Relaxed crystal structures

Ho4NiGa12 (Im-3m), relaxed in r2SCAN:
{"group": "Im-3m", "cell": {"a": 8.47}, "sites": [["Ho", "8c", 0.25, 0.25, 0.25], ["Ni", "2a", 0, 0, 0], ["Ga", "12d", 0.25, 0, 0.5], ["Ga", "12e", 0.2877, 0, 0]]}

Os4Ga12Al (C2/m), relaxed in r2SCAN:
{"group": "C2/m", "cell": {"a": 18.009, "b": 4.179, "c": 7.725, "beta": 114.87}, "sites": [["Os", "4i", 0.2916, 0, 0.2875], ["Os", "4i", -0.0048, 0, 0.1952], ["Al", "2b", 0, 0.5, 0], ["Ga", "4i", 0.5897, 0, 0.3659], ["Ga", "4i", 0.2694, 0, 0.6209], ["Ga", "4i", 0.1295, 0, 0.1442], ["Ga", "4i", 0.7849, 0, 0.0882], ["Ga", "4i", 0.917, 0, 0.4303], ["Ga", "4i", 0.4119, 0, 0.2003]]}

Mg4NiGa12 (Im-3m), relaxed in r2SCAN:
{"group": "Im-3m", "cell": {"a": 8.365}, "sites": [["Mg", "8c", 0.25, 0.25, 0.25], ["Ni", "2a", 0, 0, 0], ["Ga", "12d", 0.25, 0, 0.5], ["Ga", "12e", 0.2846, 0, 0]]}

Ca4PtGa12 (Im-3m), relaxed in r2SCAN:
{"group": "Im-3m", "cell": {"a": 8.67}, "sites": [["Ca", "8c", 0.25, 0.25, 0.25], ["Pt", "2a", 0, 0, 0], ["Ga", "12d", 0.25, 0, 0.5], ["Ga", "12e", 0.2959, 0, 0]]}

La4PtGa12 (Im-3m), relaxed in r2SCAN:
{"group": "Im-3m", "cell": {"a": 8.872}, "sites": [["La", "8c", 0.25, 0.25, 0.25], ["Pt", "2a", 0, 0, 0], ["Ga", "12d", 0.25, 0, 0.5], ["Ga", "12e", 0.2978, 0, 0]]}

PdPt4Ga12 (P-3m1), relaxed in r2SCAN:
{"group": "P-3m1", "cell": {"a": 4.083, "c": 20.853}, "sites": [["Pd", "1a", 0, 0, 0], ["Pt", "2d", "1/3", "2/3", 0.1726], ["Pt", "2d", "1/3", "2/3", 0.4136], ["Ga", "2d", "1/3", "2/3", 0.0483], ["Ga", "2c", 0, 0, 0.1238], ["Ga", "2d", "2/3", "1/3", 0.2222], ["Ga", "2d", "1/3", "2/3", 0.293], ["Ga", "2c", 0, 0, 0.3653], ["Ga", "2d", "2/3", "1/3", 0.4629]]}
